Relaxed structures: bilayer HgPSe3

The layers stand free in vacuum.

One layer alone (2 Hg, 2 P and 6 Se atoms), relaxed in r2SCAN+rVV10:
10
Lattice="6.5826 0 0 -3.2913 5.7225 0 0 0 25.92" pbc="T T F"
Se -0.262 1.273 14.216
Se -0.696 4.807 14.683
Se 2.627 3.356 14.786
P 0.482 3.03 15.219
Hg 4.016 0.99 15.723
Hg 3.329 4.731 16.981
P 0.274 2.692 17.488
Se 4.712 2.366 17.919
Se 1.453 0.916 18.024
Se 1.019 4.45 18.488
